Relaxed structures: P63/mmc Nb2GaC(0001) on Pnma SrZrO3(001)

11 cells of Nb2GaC(0001) on 2 of SrZrO3(001), with [5-4-10] along [010]; the film is strained by +4.8% and −2.0% in the plane and −1.2% along its normal. The learned potential PET-MAD placed the film on the substrate, for up to three pairs of terminations. DFT then relaxed up to 6 Å on each side of the interface, with the rest of the substrate held and the rest of the film rigid, and the same atoms of each slab alone.

The interface (22 C, 22 Ga, 44 Nb, 84 O, 28 Sr and 28 Zr atoms), relaxed in r2SCAN+rVV10:
228
Lattice="0 8.203 0 -11.6516 0 0 0 0 46.08" pbc="T T F"
O -9.732 0.054 6.928
O -3.907 0.054 6.928
O -9.732 4.051 6.927
O -3.906 4.051 6.927
O -6.043 6.154 7.431
O -0.218 6.154 7.431
Sr -8.597 6.155 7.639
Sr -2.771 6.155 7.639
Sr -8.569 2.054 7.801
Sr -2.743 2.054 7.801
O -6.005 2.052 7.876
O -0.179 2.052 7.876
Zr -11.409 4.15 7.87
Zr -5.583 4.15 7.87
Zr -11.409 8.158 7.87
Zr -5.584 8.158 7.87
O -7.525 4.293 9.023
O -1.699 4.293 9.023
O -7.524 8.012 9.023
O -1.698 8.012 9.023
O -10.53 4.355 9.624
O -4.704 4.355 9.624
O -10.528 7.947 9.621
O -4.703 7.947 9.621
O -8.913 2.052 10.295
O -3.087 2.052 10.295
Zr -8.702 0.008 10.695
Zr -2.876 0.008 10.695
Zr -8.701 4.094 10.695
Zr -2.876 4.094 10.695
Sr -6.022 6.154 10.728
Sr -0.196 6.154 10.728
Sr -11.468 2.052 10.756
Sr -5.642 2.052 10.756
O -8.619 6.153 11.104
O -2.793 6.153 11.104
O -7.064 0.313 11.947
O -1.238 0.313 11.947
O -7.064 3.789 11.947
O -1.238 3.789 11.947
O -9.977 0.313 12.383
O -4.151 0.313 12.383
O -9.977 3.789 12.383
O -4.151 3.789 12.383
O -11.544 6.152 13.19
O -5.718 6.152 13.19
Zr -5.826 0 13.611
Zr 0 0 13.611
Sr -8.561 2.051 13.575
Sr -2.735 2.051 13.575
Zr -5.826 4.102 13.611
Zr 0 4.102 13.611
Sr -8.917 6.152 13.646
Sr -3.091 6.152 13.646
O -5.933 2.051 14.031
O -0.107 2.051 14.031
O -7.5 4.414 14.838
O -1.675 4.414 14.838
O -7.5 7.89 14.838
O -1.675 7.89 14.838
O -10.413 4.414 15.274
O -4.588 4.414 15.274
O -10.413 7.89 15.274
O -4.588 7.89 15.274
O -8.846 2.051 16.081
O -3.02 2.051 16.081
Zr -8.739 0 16.502
Zr -2.913 0 16.502
Sr -11.474 2.051 16.537
Sr -5.648 2.051 16.537
Zr -8.739 4.102 16.502
Zr -2.913 4.102 16.502
Sr -6.004 6.152 16.466
Sr -0.178 6.152 16.466
O -8.631 6.152 16.922
O -2.806 6.152 16.922
O -7.064 0.313 17.729
O -1.238 0.313 17.729
O -7.064 3.789 17.729
O -1.238 3.789 17.729
O -9.977 0.313 18.165
O -4.151 0.313 18.165
O -9.977 3.789 18.165
O -4.151 3.789 18.165
O -11.544 6.152 18.972
O -5.718 6.152 18.972
Zr -5.826 0 19.393
Zr 0 0 19.393
Sr -8.561 2.051 19.357
Sr -2.735 2.051 19.357
Zr -5.826 4.102 19.393
Zr 0 4.102 19.393
Sr -8.917 6.152 19.428
Sr -3.091 6.152 19.428
O -5.933 2.051 19.813
O -0.107 2.051 19.813
O -7.5 4.414 20.62
O -1.675 4.414 20.62
O -7.5 7.89 20.62
O -1.675 7.89 20.62
O -10.389 7.899 21.035
O -4.598 7.905 21.03
O -10.397 4.421 21.052
O -4.605 4.399 21.053
O -8.853 2.055 21.875
O -3.105 2.059 21.877
Sr -5.958 6.18 22.148
Sr -0.196 6.197 22.205
Zr -8.741 -0.001 22.286
Zr -2.907 0.008 22.289
Sr -5.687 2.051 22.321
Zr -8.748 4.099 22.264
Zr -2.91 4.09 22.276
Sr -11.492 2.033 22.354
O -8.524 6.145 22.606
O -2.887 6.152 22.634
O -1.256 0.334 23.393
O -1.308 3.737 23.534
O -7.183 0.464 23.676
O -7.156 3.675 23.706
O -10.011 0.149 23.917
O -9.983 3.892 23.939
O -4.32 0.356 23.967
O -4.25 3.852 23.989
O -0.15 6.096 24.586
O -6.019 6.232 24.615
Sr -8.728 2.011 25.024
Sr -2.624 1.987 24.975
Sr -8.826 6.111 25.011
Sr -2.724 6.03 25.098
Zr -5.852 4.338 25.167
Zr -11.608 4.12 25.251
Zr -11.607 8.08 25.321
Zr -5.858 8.181 25.254
O -11.533 2.011 25.591
O -1.851 8.102 25.92
O -1.756 4.035 26.33
O -6.39 1.783 26.472
O -7.448 4.665 26.609
O -8.127 7.777 26.619
Nb -11.212 2.098 27.835
Nb -1.803 8.054 27.931
Nb -4.968 0.674 28.019
Nb -2.778 2.985 28.045
Nb -5.997 3.523 28.008
Nb -9.142 4.282 28.025
Nb -0.712 5.054 28.022
Nb -7.051 6.56 28.033
Nb -10.191 7.316 27.987
Nb -8.027 1.247 28.059
Nb -3.938 5.857 28.143
C -9.891 0.874 29.136
C -1.388 1.637 29.074
C -6.654 0.092 29.244
C -4.535 2.38 29.218
C -7.77 3.073 29.22
C -10.945 3.827 29.169
C -5.66 5.298 29.249
C -8.793 6.047 29.193
C -0.349 6.859 29.15
C -3.521 7.61 29.206
C -2.483 4.645 29.251
Nb -0.002 0.412 30.336
Nb -3.15 1.141 30.375
Nb -6.347 1.869 30.413
Nb -9.537 2.591 30.375
Nb -1.012 3.35 30.394
Nb -4.239 4.099 30.429
Nb -7.407 4.815 30.415
Nb -10.568 5.6 30.371
Nb -2.077 6.37 30.418
Nb -5.298 7.088 30.413
Nb -8.46 7.81 30.407
Ga -4.942 0.676 32.545
Ga -8.12 1.422 32.545
Ga -11.297 2.167 32.545
Ga -2.823 2.913 32.545
Ga -6.001 3.659 32.545
Ga -9.179 4.405 32.545
Ga -0.705 5.15 32.545
Ga -3.883 5.896 32.545
Ga -7.06 6.642 32.545
Ga -10.238 7.388 32.545
Ga -1.764 8.133 32.545
Nb -11.636 0.381 34.682
Nb -3.162 1.127 34.682
Nb -6.34 1.873 34.682
Nb -9.517 2.619 34.682
Nb -1.043 3.364 34.682
Nb -4.221 4.11 34.682
Nb -7.399 4.856 34.682
Nb -10.576 5.601 34.682
Nb -2.103 6.347 34.682
Nb -5.28 7.093 34.682
Nb -8.458 7.839 34.682
C -6.692 0.121 35.887
C -9.87 0.867 35.887
C -1.396 1.613 35.887
C -4.574 2.358 35.887
C -7.752 3.104 35.887
C -10.929 3.85 35.887
C -2.455 4.596 35.887
C -5.633 5.341 35.887
C -8.811 6.087 35.887
C -0.337 6.833 35.887
C -3.514 7.579 35.887
Nb -4.929 0.609 37.095
Nb -8.107 1.354 37.095
Nb -11.284 2.1 37.095
Nb -2.81 2.846 37.095
Nb -5.988 3.591 37.095
Nb -9.166 4.337 37.095
Nb -0.692 5.083 37.095
Nb -3.87 5.829 37.095
Nb -7.047 6.574 37.095
Nb -10.225 7.32 37.095
Nb -1.751 8.066 37.095
Ga -11.634 0.324 39.181
Ga -3.16 1.069 39.181
Ga -6.338 1.815 39.181
Ga -9.515 2.561 39.181
Ga -1.041 3.307 39.181
Ga -4.219 4.052 39.181
Ga -7.397 4.798 39.181
Ga -10.574 5.544 39.181
Ga -2.1 6.29 39.181
Ga -5.278 7.035 39.181
Ga -8.456 7.781 39.181

The strained slab of P63/mmc Nb2GaC(0001) alone (22 C, 22 Ga and 44 Nb atoms), relaxed in r2SCAN+rVV10:
88
Lattice="0 8.203 0 -11.6516 0 0 0 0 25.6" pbc="T T F"
Nb -4.973 0.631 7.214
Nb -8.151 1.377 7.214
Nb -11.329 2.123 7.214
Nb -2.855 2.869 7.214
Nb -6.032 3.614 7.214
Nb -9.21 4.36 7.214
Nb -0.736 5.106 7.214
Nb -3.914 5.851 7.214
Nb -7.092 6.597 7.214
Nb -10.27 7.343 7.214
Nb -1.796 8.089 7.214
C -6.745 0.15 8.343
C -9.922 0.895 8.343
C -1.448 1.641 8.343
C -4.626 2.387 8.343
C -7.804 3.133 8.343
C -10.982 3.878 8.343
C -2.508 4.624 8.343
C -5.685 5.37 8.343
C -8.863 6.115 8.343
C -0.389 6.861 8.343
C -3.567 7.607 8.343
Nb -0.041 0.407 9.579
Nb -3.219 1.153 9.578
Nb -6.397 1.899 9.578
Nb -9.574 2.645 9.578
Nb -1.1 3.39 9.578
Nb -4.278 4.136 9.578
Nb -7.456 4.882 9.579
Nb -10.633 5.628 9.578
Nb -2.159 6.373 9.578
Nb -5.337 7.119 9.578
Nb -8.515 7.865 9.578
Ga -4.987 0.706 11.722
Ga -8.165 1.451 11.722
Ga -11.343 2.197 11.722
Ga -2.869 2.943 11.722
Ga -6.047 3.689 11.722
Ga -9.224 4.434 11.722
Ga -0.75 5.18 11.722
Ga -3.928 5.926 11.722
Ga -7.106 6.671 11.722
Ga -10.284 7.417 11.722
Ga -1.81 8.163 11.722
Nb -0.03 0.411 13.858
Nb -3.207 1.157 13.858
Nb -6.385 1.902 13.858
Nb -9.563 2.648 13.858
Nb -1.089 3.394 13.858
Nb -4.267 4.14 13.858
Nb -7.444 4.885 13.858
Nb -10.622 5.631 13.858
Nb -2.148 6.377 13.858
Nb -5.326 7.123 13.858
Nb -8.504 7.868 13.858
C -6.738 0.151 15.064
C -9.915 0.896 15.064
C -1.442 1.642 15.064
C -4.619 2.388 15.064
C -7.797 3.134 15.064
C -10.975 3.879 15.064
C -2.501 4.625 15.064
C -5.679 5.371 15.064
C -8.856 6.117 15.064
C -0.382 6.862 15.064
C -3.56 7.608 15.064
Nb -4.974 0.638 16.272
Nb -8.152 1.384 16.272
Nb -11.33 2.13 16.272
Nb -2.856 2.875 16.272
Nb -6.034 3.621 16.272
Nb -9.211 4.367 16.272
Nb -0.738 5.112 16.272
Nb -3.915 5.858 16.272
Nb -7.093 6.604 16.272
Nb -10.271 7.35 16.272
Nb -1.797 8.095 16.272
Ga -0.028 0.353 18.358
Ga -3.205 1.099 18.358
Ga -6.383 1.845 18.358
Ga -9.561 2.59 18.358
Ga -1.087 3.336 18.358
Ga -4.265 4.082 18.358
Ga -7.442 4.827 18.358
Ga -10.62 5.573 18.358
Ga -2.146 6.319 18.358
Ga -5.324 7.065 18.358
Ga -8.502 7.81 18.358

The interface (22 C, 22 Ga, 44 Nb, 84 O, 28 Sr and 28 Zr atoms), relaxed in r2SCAN+rVV10:
228
Lattice="0 8.203 0 -11.6516 0 0 0 0 46.08" pbc="T T F"
O -7.798 0.058 6.828
O -1.972 0.058 6.828
O -9.795 3.995 6.951
O -3.969 3.995 6.951
O -11.533 6.17 7.503
O -5.707 6.17 7.503
Sr -8.857 6.202 7.785
Sr -3.032 6.202 7.785
Sr -8.7 2.092 7.877
Sr -2.874 2.092 7.877
Zr -11.448 4.144 7.941
Zr -5.622 4.144 7.941
Zr -6.155 8.143 7.853
Zr -0.329 8.143 7.853
O -5.961 2.047 8.065
O -0.136 2.047 8.065
O -7.567 4.371 9.027
O -1.741 4.371 9.027
O -10.204 8.005 9.291
O -4.378 8.005 9.291
O -7.256 7.757 9.417
O -1.43 7.757 9.417
O -10.532 4.295 9.687
O -4.706 4.295 9.687
O -8.798 2.05 10.382
O -2.972 2.05 10.382
Sr -11.504 2.05 10.776
Sr -5.678 2.05 10.776
Zr -8.694 4.105 10.768
Zr -2.868 4.105 10.768
Sr -5.908 6.191 10.782
Sr -0.083 6.191 10.782
Zr -8.762 8.201 10.782
Zr -2.936 8.201 10.782
O -8.745 6.142 11.203
O -2.919 6.142 11.203
O -7.064 0.313 12.012
O -1.238 0.313 12.012
O -7.064 3.789 12.012
O -1.238 3.789 12.012
O -9.977 0.313 12.449
O -4.151 0.313 12.449
O -9.977 3.789 12.449
O -4.151 3.789 12.449
O -11.544 6.152 13.256
O -5.718 6.152 13.256
Sr -8.561 2.051 13.64
Sr -2.735 2.051 13.64
Zr -5.826 0 13.676
Zr 0 0 13.676
Zr -5.826 4.102 13.676
Zr 0 4.102 13.676
Sr -8.917 6.152 13.712
Sr -3.091 6.152 13.712
O -5.933 2.051 14.097
O -0.107 2.051 14.097
O -7.5 4.414 14.903
O -1.675 4.414 14.903
O -7.5 7.89 14.903
O -1.675 7.89 14.903
O -10.413 4.414 15.34
O -4.588 4.414 15.34
O -10.413 7.89 15.34
O -4.588 7.89 15.34
O -8.846 2.051 16.147
O -3.02 2.051 16.147
Sr -6.004 6.152 16.532
Sr -0.178 6.152 16.532
Zr -8.739 0 16.567
Zr -2.913 0 16.567
Sr -11.474 2.051 16.603
Sr -5.648 2.051 16.603
Zr -8.739 4.102 16.567
Zr -2.913 4.102 16.567
O -8.631 6.152 16.988
O -2.806 6.152 16.988
O -7.064 0.313 17.794
O -1.238 0.313 17.794
O -7.064 3.789 17.794
O -1.238 3.789 17.794
O -9.977 0.313 18.231
O -4.151 0.313 18.231
O -9.977 3.789 18.231
O -4.151 3.789 18.231
O -11.544 6.152 19.038
O -5.718 6.152 19.038
Sr -8.561 2.051 19.422
Sr -2.735 2.051 19.422
Zr -5.826 0 19.458
Zr 0 0 19.458
Zr -5.826 4.102 19.458
Zr 0 4.102 19.458
Sr -8.917 6.152 19.494
Sr -3.091 6.152 19.494
O -5.933 2.051 19.879
O -0.107 2.051 19.879
O -7.5 4.414 20.685
O -1.675 4.414 20.685
O -7.5 7.89 20.685
O -1.675 7.89 20.685
O -10.435 4.359 21.141
O -4.58 4.39 21.11
O -10.416 7.866 21.106
O -4.566 7.898 21.091
O -8.828 2.041 21.923
O -2.856 2.053 21.925
Zr -2.917 0.004 22.327
Zr -2.91 4.1 22.335
Sr -5.994 6.109 22.288
Sr -0.146 6.123 22.325
Zr -8.768 8.201 22.326
Sr -5.678 2.028 22.385
Sr -11.539 2.123 22.417
Zr -8.717 4.08 22.352
O -8.681 6.142 22.687
O -2.841 6.165 22.704
O -7.048 3.742 23.518
O -7.188 0.164 23.733
O -1.295 3.942 23.671
O -1.38 0.277 23.833
O -4.29 0.414 23.83
O -10.083 0.459 23.908
O -4.183 3.674 23.943
O -10.022 3.872 24.075
O -5.566 6.062 24.726
O -11.514 6.261 24.773
Sr -8.505 2.103 25.138
Sr -2.771 2.051 25.119
Sr -8.772 6.083 25.15
Sr -2.926 6.144 25.155
Zr -5.72 8.077 25.214
Zr -11.537 0.111 25.285
Zr -5.722 4.043 25.312
Zr -11.645 4.225 25.35
O -0.272 2.19 25.701
O -6.035 1.874 25.767
O -7.532 4.28 26.076
O -4.064 7.977 26.483
O -1.959 4.262 26.634
O -9.783 0.389 26.742
Nb -6.01 1.559 27.951
Nb -0.73 2.871 28.021
Nb -2.834 0.528 28.136
Nb -3.832 3.72 28.092
Nb -7.143 4.431 28.083
Nb -4.945 6.696 28.084
Nb -1.687 5.822 28.205
Nb -8.199 7.454 28.15
Nb -9.243 2.073 28.266
Nb -10.267 5.066 28.274
Nb -11.261 8.048 28.254
C -4.672 0.248 29.249
C -7.733 0.946 29.3
C -2.476 2.362 29.253
C -5.658 3.211 29.254
C -8.808 3.881 29.346
C -3.527 5.43 29.288
C -6.728 6.174 29.26
C -11.011 1.636 29.353
C -0.386 4.58 29.37
C -9.884 6.851 29.408
C -1.411 7.604 29.389
Nb -1.093 1.179 30.527
Nb -4.257 1.949 30.468
Nb -7.402 2.68 30.513
Nb -2.151 4.123 30.538
Nb -5.309 4.93 30.489
Nb -8.462 5.662 30.541
Nb -3.208 7.15 30.513
Nb -6.362 7.92 30.485
Nb -9.536 0.426 30.592
Nb -10.612 3.39 30.558
Nb -0.03 6.377 30.599
Ga -2.851 0.733 32.676
Ga -6.028 1.478 32.676
Ga -9.206 2.224 32.676
Ga -0.732 2.97 32.676
Ga -3.91 3.716 32.676
Ga -7.088 4.461 32.676
Ga -10.265 5.207 32.676
Ga -1.791 5.953 32.676
Ga -4.969 6.699 32.676
Ga -8.147 7.444 32.676
Ga -11.325 8.19 32.676
Nb -9.544 0.438 34.813
Nb -1.071 1.184 34.813
Nb -4.248 1.929 34.813
Nb -7.426 2.675 34.813
Nb -10.604 3.421 34.813
Nb -2.13 4.167 34.813
Nb -5.308 4.912 34.813
Nb -8.485 5.658 34.813
Nb -0.011 6.404 34.813
Nb -3.189 7.15 34.813
Nb -6.367 7.895 34.813
C -4.601 0.178 36.018
C -7.779 0.923 36.018
C -10.956 1.669 36.018
C -2.482 2.415 36.018
C -5.66 3.161 36.018
C -8.838 3.906 36.018
C -0.364 4.652 36.018
C -3.542 5.398 36.018
C -6.72 6.144 36.018
C -9.897 6.889 36.018
C -1.423 7.635 36.018
Nb -2.838 0.665 37.226
Nb -6.015 1.411 37.226
Nb -9.193 2.157 37.226
Nb -0.719 2.902 37.226
Nb -3.897 3.648 37.226
Nb -7.075 4.394 37.226
Nb -10.252 5.139 37.226
Nb -1.778 5.885 37.226
Nb -4.956 6.631 37.226
Nb -8.134 7.377 37.226
Nb -11.312 8.122 37.226
Ga -9.543 0.38 39.312
Ga -1.069 1.126 39.312
Ga -4.246 1.872 39.312
Ga -7.424 2.617 39.312
Ga -10.602 3.363 39.312
Ga -2.128 4.109 39.312
Ga -5.306 4.855 39.312
Ga -8.483 5.6 39.312
Ga -0.009 6.346 39.312
Ga -3.187 7.092 39.312
Ga -6.365 7.838 39.312

The interface (22 C, 22 Ga, 44 Nb, 84 O, 28 Sr and 28 Zr atoms), relaxed in r2SCAN+rVV10:
228
Lattice="0 8.203 0 -11.6516 0 0 0 0 46.08" pbc="T T F"
O -9.732 0.054 6.939
O -3.907 0.054 6.939
O -9.732 4.051 6.938
O -3.906 4.051 6.938
O -6.043 6.154 7.442
O -0.218 6.154 7.442
Sr -8.597 6.155 7.65
Sr -2.771 6.155 7.65
Sr -8.569 2.054 7.812
Sr -2.743 2.054 7.812
O -6.005 2.052 7.887
O -0.179 2.052 7.887
Zr -11.409 4.15 7.881
Zr -5.583 4.15 7.881
Zr -11.409 8.158 7.88
Zr -5.584 8.158 7.88
O -7.525 4.293 9.034
O -1.699 4.293 9.034
O -7.524 8.012 9.034
O -1.698 8.012 9.034
O -10.53 4.355 9.635
O -4.704 4.355 9.635
O -10.528 7.947 9.632
O -4.703 7.947 9.632
O -8.913 2.052 10.306
O -3.087 2.052 10.306
Zr -8.702 0.008 10.706
Zr -2.876 0.008 10.706
Zr -8.701 4.094 10.706
Zr -2.876 4.094 10.706
Sr -6.022 6.154 10.739
Sr -0.196 6.154 10.739
Sr -11.468 2.052 10.767
Sr -5.642 2.052 10.767
O -8.619 6.153 11.115
O -2.793 6.153 11.115
O -7.064 0.313 11.958
O -1.238 0.313 11.958
O -7.064 3.789 11.958
O -1.238 3.789 11.958
O -9.977 0.313 12.394
O -4.151 0.313 12.394
O -9.977 3.789 12.394
O -4.151 3.789 12.394
O -11.544 6.152 13.201
O -5.718 6.152 13.201
Zr -5.826 0 13.622
Zr 0 0 13.622
Sr -8.561 2.051 13.586
Sr -2.735 2.051 13.586
Zr -5.826 4.102 13.622
Zr 0 4.102 13.622
Sr -8.917 6.152 13.657
Sr -3.091 6.152 13.657
O -5.933 2.051 14.042
O -0.107 2.051 14.042
O -7.5 4.414 14.849
O -1.675 4.414 14.849
O -7.5 7.89 14.849
O -1.675 7.89 14.849
O -10.413 4.414 15.285
O -4.588 4.414 15.285
O -10.413 7.89 15.285
O -4.588 7.89 15.285
O -8.846 2.051 16.092
O -3.02 2.051 16.092
Zr -8.739 0 16.513
Zr -2.913 0 16.513
Sr -11.474 2.051 16.548
Sr -5.648 2.051 16.548
Zr -8.739 4.102 16.513
Zr -2.913 4.102 16.513
Sr -6.004 6.152 16.477
Sr -0.178 6.152 16.477
O -8.631 6.152 16.933
O -2.806 6.152 16.933
O -7.064 0.313 17.74
O -1.238 0.313 17.74
O -7.064 3.789 17.74
O -1.238 3.789 17.74
O -9.977 0.313 18.176
O -4.151 0.313 18.176
O -9.977 3.789 18.176
O -4.151 3.789 18.176
O -11.544 6.152 18.983
O -5.718 6.152 18.983
Zr -5.826 0 19.404
Zr 0 0 19.404
Sr -8.561 2.051 19.368
Sr -2.735 2.051 19.368
Zr -5.826 4.102 19.404
Zr 0 4.102 19.404
Sr -8.917 6.152 19.439
Sr -3.091 6.152 19.439
O -5.933 2.051 19.824
O -0.107 2.051 19.824
O -7.5 4.414 20.631
O -1.675 4.414 20.631
O -7.5 7.89 20.631
O -1.675 7.89 20.631
O -10.395 4.406 21.074
O -4.582 4.385 21.07
O -10.4 7.897 21.065
O -4.591 7.909 21.065
O -8.852 2.049 21.889
O -2.987 2.051 21.882
Sr -5.983 6.149 22.232
Sr -0.216 6.147 22.207
Zr -8.725 -0.001 22.299
Sr -11.483 2.021 22.336
Sr -5.615 2.049 22.296
Zr -8.718 4.096 22.294
Zr -2.913 4.096 22.306
Zr -2.941 8.196 22.311
O -8.547 6.148 22.665
O -2.889 6.152 22.705
O -1.209 0.201 23.419
O -1.148 3.897 23.426
O -7.002 0.343 23.491
O -6.95 3.795 23.489
O -9.918 0.18 23.992
O -4.176 0.438 23.999
O -4.087 3.765 24.034
O -9.82 3.862 24.024
O -11.515 6.114 24.682
O -5.567 6.202 24.708
O -0.032 2.003 25.129
Zr -11.6 4.048 25.1
Sr -8.952 6.181 25.116
Zr -0.06 8.141 25.096
Sr -2.651 2.04 25.206
Zr -5.855 4.14 25.163
Zr -5.862 8.177 25.162
Sr -8.693 1.99 25.302
Sr -2.994 6.015 25.252
O -6.088 2.13 25.926
O -7.696 8.002 26.118
O -1.611 4.16 26.238
O -7.451 4.696 26.23
O -1.791 7.929 26.194
Ga -10.691 0.143 27.864
Ga -9.912 3.324 27.925
Ga -4.396 4.645 27.923
Ga -4.936 7.554 27.929
Ga -6.16 2.144 27.951
Ga -10.752 5.843 28.03
Ga -7.871 7.948 27.971
Ga -1.524 3.951 28.086
Ga -7.393 5.041 28.05
Ga -1.905 7.814 28.066
Ga -3.442 1.764 28.21
Nb -9.952 1.353 30.141
Nb -7.874 3.553 30.143
Nb -8.92 6.567 30.081
Nb -6.727 0.596 30.166
Nb -1.511 2.064 30.155
Nb -4.702 2.856 30.245
Nb -11.091 4.316 30.206
Nb -2.626 5.102 30.185
Nb -5.724 5.839 30.153
Nb -0.387 7.282 30.176
Nb -3.58 8.071 30.248
C -8.183 1.796 31.349
C -9.263 4.809 31.331
C -1.809 0.334 31.409
C -5.011 1.089 31.428
C -11.373 2.546 31.363
C -2.893 3.321 31.377
C -6.132 4.088 31.371
C -0.814 5.556 31.385
C -3.982 6.309 31.412
C -7.152 7.045 31.355
C -10.294 7.789 31.369
Nb -8.537 0.064 32.569
Nb -0.055 0.818 32.589
Nb -3.243 1.583 32.624
Nb -6.443 2.321 32.606
Nb -9.602 3.047 32.575
Nb -1.135 3.799 32.591
Nb -4.339 4.561 32.605
Nb -7.511 5.3 32.573
Nb -10.652 6.035 32.585
Nb -2.177 6.779 32.603
Nb -5.374 7.531 32.61
Ga -6.775 0.511 34.724
Ga -9.953 1.257 34.724
Ga -1.479 2.003 34.724
Ga -4.656 2.749 34.724
Ga -7.834 3.494 34.724
Ga -11.012 4.24 34.724
Ga -2.538 4.986 34.724
Ga -5.716 5.732 34.724
Ga -8.893 6.477 34.724
Ga -0.419 7.223 34.724
Ga -3.597 7.969 34.724
Nb -8.553 0.065 36.869
Nb -0.079 0.811 36.869
Nb -3.256 1.556 36.869
Nb -6.434 2.302 36.869
Nb -9.612 3.048 36.869
Nb -1.138 3.794 36.869
Nb -4.316 4.539 36.869
Nb -7.493 5.285 36.869
Nb -10.671 6.031 36.869
Nb -2.197 6.777 36.869
Nb -5.375 7.522 36.869
C -1.846 0.332 38.05
C -5.024 1.078 38.05
C -8.202 1.824 38.05
C -11.38 2.57 38.05
C -2.906 3.315 38.05
C -6.083 4.061 38.05
C -9.261 4.807 38.05
C -0.787 5.552 38.05
C -3.965 6.298 38.05
C -7.143 7.044 38.05
C -10.32 7.79 38.05
Nb -6.789 0.591 39.204
Nb -9.966 1.337 39.204
Nb -1.492 2.083 39.204
Nb -4.67 2.828 39.204
Nb -7.848 3.574 39.204
Nb -11.025 4.32 39.204
Nb -2.552 5.066 39.204
Nb -5.729 5.811 39.204
Nb -8.907 6.557 39.204
Nb -0.433 7.303 39.204
Nb -3.611 8.048 39.204

The strained slab of P63/mmc Nb2GaC(0001) alone (22 C, 22 Ga and 44 Nb atoms), relaxed in r2SCAN+rVV10:
88
Lattice="0 8.203 0 -11.6516 0 0 0 0 25.6" pbc="T T F"
Ga -8.497 0.159 7.188
Ga -0.023 0.905 7.188
Ga -3.2 1.651 7.188
Ga -6.378 2.397 7.188
Ga -9.556 3.143 7.188
Ga -1.082 3.888 7.188
Ga -4.26 4.634 7.188
Ga -7.437 5.38 7.188
Ga -10.615 6.125 7.188
Ga -2.141 6.871 7.188
Ga -5.319 7.617 7.188
Nb -6.754 0.611 9.348
Nb -9.932 1.357 9.348
Nb -1.458 2.103 9.348
Nb -4.636 2.848 9.348
Nb -7.813 3.594 9.348
Nb -10.991 4.34 9.348
Nb -2.517 5.086 9.348
Nb -5.695 5.831 9.348
Nb -8.873 6.577 9.348
Nb -0.399 7.323 9.348
Nb -3.576 8.069 9.348
C -1.795 0.338 10.549
C -4.972 1.084 10.549
C -8.15 1.83 10.549
C -11.328 2.575 10.549
C -2.854 3.321 10.549
C -6.032 4.067 10.549
C -9.209 4.812 10.549
C -0.736 5.558 10.549
C -3.913 6.304 10.549
C -7.091 7.05 10.549
C -10.269 7.795 10.549
Nb -8.495 0.074 11.758
Nb -0.021 0.819 11.758
Nb -3.199 1.565 11.758
Nb -6.376 2.311 11.758
Nb -9.554 3.057 11.758
Nb -1.08 3.802 11.758
Nb -4.258 4.548 11.758
Nb -7.436 5.294 11.758
Nb -10.613 6.04 11.758
Nb -2.139 6.785 11.758
Nb -5.317 7.531 11.758
Ga -6.726 0.52 13.879
Ga -9.903 1.266 13.879
Ga -1.429 2.012 13.879
Ga -4.607 2.757 13.879
Ga -7.785 3.503 13.879
Ga -10.963 4.249 13.879
Ga -2.489 4.995 13.879
Ga -5.667 5.74 13.879
Ga -8.844 6.486 13.879
Ga -0.37 7.232 13.879
Ga -3.548 7.978 13.879
Nb -8.504 0.074 16.024
Nb -0.03 0.819 16.024
Nb -3.207 1.565 16.024
Nb -6.385 2.311 16.024
Nb -9.563 3.057 16.024
Nb -1.089 3.802 16.024
Nb -4.267 4.548 16.024
Nb -7.444 5.294 16.024
Nb -10.622 6.04 16.024
Nb -2.148 6.785 16.024
Nb -5.326 7.531 16.024
C -1.797 0.341 17.205
C -4.975 1.087 17.205
C -8.153 1.832 17.205
C -11.33 2.578 17.205
C -2.857 3.324 17.205
C -6.034 4.07 17.205
C -9.212 4.815 17.205
C -0.738 5.561 17.205
C -3.916 6.307 17.205
C -7.093 7.053 17.205
C -10.271 7.798 17.205
Nb -6.739 0.6 18.359
Nb -9.917 1.346 18.359
Nb -1.443 2.091 18.359
Nb -4.621 2.837 18.359
Nb -7.799 3.583 18.359
Nb -10.976 4.329 18.359
Nb -2.502 5.074 18.359
Nb -5.68 5.82 18.359
Nb -8.858 6.566 18.359
Nb -0.384 7.311 18.359
Nb -3.562 8.057 18.359
